Relaxed surfaces of K2HfO3 (Pmc21)

Miller indices refer to the conventional cell with roughly a = 11.2 Å, b = 7.0 Å, c = 5.8 Å. A slab's termination, or an adsorbate's site, needn't be the most stable one. Unless it was free, the lattice is the bulk crystal's, which may come from another functional.

A (100) slab (4 Hf, 8 K and 12 O atoms), relaxed in r2SCAN with the first 8 atoms held:
24
Lattice="5.781 0 0 0 7.0851 0 0 0 25.0618" pbc="T T F"
O 2.97 1.619 11.455
O 0.08 5.466 11.455
K 5.554 0.904 11.972
K 2.664 6.181 11.972
K 2.774 2.393 13.927
K 5.665 4.692 13.927
O 1.188 0.144 14.284
O 4.079 6.941 14.284
K 5.561 1.123 7.873
K 2.671 5.962 7.873
O 2.965 1.388 8.325
O 0.074 5.697 8.325
Hf 2.532 2.49 9.818
O 0.55 2.798 9.777
O 3.441 4.287 9.777
Hf 5.422 4.595 9.818
Hf 5.456 0.672 15.621
O 5.086 2.56 15.647
O 2.195 4.525 15.647
Hf 2.565 6.413 15.621
O 1.199 0.158 16.901
O 4.09 6.927 16.901
K 2.787 2.326 17.22
K 5.677 4.76 17.22

A (110) slab (8 Hf, 16 K and 24 O atoms), relaxed in r2SCAN with the first 18 atoms held:
48
Lattice="5.781 0 0 0 13.4699 0 0 0 27.8025" pbc="T T F"
Hf 5.364 3.524 11.722
O 0.08 5.363 11.693
O 1.188 8.696 11.705
K 2.664 6.179 12.03
K 2.774 12.429 12.041
O 5.115 11.076 13.044
O 0.08 2.677 13.355
K 5.554 7.13 13.568
K 2.774 9.575 13.806
K 5.665 0.168 13.997
K 2.664 2.613 14.235
O 2.97 7.066 14.448
O 2.225 12.137 14.758
K 5.554 3.564 15.773
K 5.665 10.784 15.762
O 4.079 1.047 16.097
O 2.97 4.38 16.109
Hf 2.474 6.219 16.08
K 2.63 5.807 7.664
O 2.868 3.531 8.417
K 2.628 12.102 8.438
O 2.395 8.011 8.952
O 2.973 0.639 9.874
K 5.631 7.084 9.881
K 5.525 13.458 9.918
Hf 2.475 2.518 9.957
O 4.049 10.791 10.098
O 0.503 2.483 10.292
O 1.217 10.923 10.282
Hf 2.587 9.299 10.356
Hf 5.464 10.116 11.418
O 4.093 8.572 11.531
O 3.372 3.365 11.551
O 1.203 1.171 16.272
O 0.481 6.379 16.251
Hf 2.573 13.097 16.384
Hf 5.477 0.444 17.447
O 3.393 7.26 17.51
O 4.108 12.29 17.521
O 1.158 12.422 17.705
Hf 5.366 7.225 17.846
K 2.741 2.659 17.921
O 0.083 9.104 17.929
K 2.635 9.755 17.885
O 5.285 1.732 18.85
O 5.758 6.212 19.386
K 5.518 11.111 19.365
K 5.52 3.936 20.138

A (210) slab (12 Hf, 24 K and 36 O atoms), relaxed in r2SCAN with the first 37 atoms held:
72
Lattice="5.781 0 0 0 18.2218 0 0 0 30.7785" pbc="T T F"
O 3.363 1.484 12.168
K 2.774 8.008 12.234
Hf 5.364 1.609 12.269
O 2.225 10.741 12.286
K 5.554 5.622 12.818
O 4.079 13.43 12.763
O 1.188 13.654 12.944
Hf 2.564 12.203 13.468
O 2.97 5.853 13.67
K 5.665 9.797 13.68
O 0.08 1.349 14.09
K 2.774 15.627 14.079
Hf 5.455 13.222 14.292
O 4.079 11.77 14.816
K 2.664 1.58 14.941
O 1.188 11.994 14.997
Hf 2.474 5.593 15.49
O 5.115 14.683 15.473
K 5.665 17.416 15.525
O 0.472 5.719 15.592
K 5.554 2.987 16.078
O 2.97 3.868 16.126
O 0.08 8.844 16.088
K 2.664 9.726 16.136
O 3.363 6.993 16.622
Hf 5.364 7.119 16.724
K 2.774 13.518 16.689
O 2.225 16.251 16.741
O 4.079 0.718 17.217
K 5.554 11.132 17.273
O 1.188 0.942 17.398
Hf 2.564 17.712 17.922
O 2.97 11.363 18.124
K 5.665 15.306 18.135
K 2.774 2.915 18.534
O 0.08 6.859 18.544
Hf 5.455 0.509 18.746
K 2.651 9.058 6.965
K 2.683 2.288 7.714
O 2.473 4.682 8.342
O 4.058 7.714 8.347
O 1.206 7.831 8.424
Hf 2.605 6.444 9.118
O 2.92 0.36 9.184
K 5.61 4.292 9.347
Hf 5.489 7.595 9.822
O 4.107 6.214 10.496
O 1.186 6.352 10.589
K 2.647 14.289 10.815
Hf 2.487 0.095 10.992
K 0 11.324 10.999
O 5.294 8.968 11.153
O 0.507 0.153 11.253
O 2.992 16.549 11.642
O 0.1 3.327 11.67
K 2.659 4.17 11.652
K 5.54 15.99 11.92
K 2.536 8.13 18.94
O 1.189 13.357 19.334
O 4.076 17.298 19.306
O 1.154 17.463 19.422
O 5.237 2.192 19.687
K 5.6 4.692 19.823
Hf 2.695 11.596 20.022
O 3.302 9.844 20.613
O 4.002 12.995 20.556
K 2.706 15.333 20.587
Hf 0.143 13.219 20.957
O 1.091 11.563 21.409
K 5.567 9.464 21.543
K 5.58 17.158 21.664
O 0.475 14.846 21.898

A (111) slab (12 Hf, 24 K and 36 O atoms), relaxed in r2SCAN with the first 24 atoms held:
72
Lattice="9.1443 0 0 3.6547 12.3005 0 0 0 27.7401" pbc="T T F"
K 10.414 4.47 11.952
K 7.409 11.036 12.039
O 8.564 6.644 12.148
K 7.364 2.146 12.529
K 4.499 8.774 12.457
O 0.964 1.743 12.578
K 3.755 1.86 13.261
O 5.466 6.206 13.269
K 10.414 8.375 13.478
O 9.429 12.256 13.524
Hf 4.369 12.242 13.561
Hf 7.423 6.042 13.688
O 3.032 4.284 13.847
O 12.16 10.703 13.872
O 7.839 4.214 14.026
O 6.04 11.905 14.423
Hf 4.076 5.678 14.619
O 8.505 0.861 14.834
Hf 10.67 11.728 14.875
O 3.032 7.226 14.997
K 9.988 3.238 15.102
O 7.839 7.156 15.176
K 7.364 9.691 15.479
O 10.109 9.954 15.788
K 4.634 6.08 7.977
O 4.566 2.74 8.09
O 3.137 8.231 8.052
K 7.923 0.083 8.374
K 2.001 3.667 8.387
K 8.163 10.075 8.641
K 7.058 3.505 8.82
O 2.453 0.201 8.998
O 9.125 7.674 9.098
Hf 4.139 1.238 9.209
Hf 11.139 7.574 9.445
K 4.687 9.836 9.446
O 5.644 0.033 9.53
O 9.113 1.988 9.663
O 2.549 5.719 9.718
O 6.562 5.805 9.713
Hf 7.718 7.187 10.415
O 6.793 8.869 10.602
Hf 1.362 1.115 10.689
O 3.23 2.085 10.761
O 11.576 8.71 10.939
K 4.489 4.848 11.203
K 10.891 11.102 11.48
O 4.541 11.637 11.467
O 4.722 5.09 16.416
K 3.838 9.321 16.372
K 7.111 2.848 16.672
K 10.022 7.108 16.663
O 6.528 0.05 16.796
K 3.771 0.619 17.189
O 2.29 2.909 17.256
O 8.965 4.731 17.41
O 5.955 10.615 17.541
K 7.021 6.52 17.776
O 8.477 8.95 17.812
Hf 9.891 10.526 17.754
Hf 3.823 4.023 17.876
K 3.927 12.292 17.87
O 5.093 2.784 18.438
Hf 10.043 3.684 18.546
O 11.57 10.051 18.5
Hf 7.094 9.856 18.883
O 8.981 2.208 19.121
O 2.553 4.755 19.209
O 8.568 11.283 19.153
K 6.546 1.205 19.766
O 6.129 8.469 19.783
K 3.663 8.42 20.107
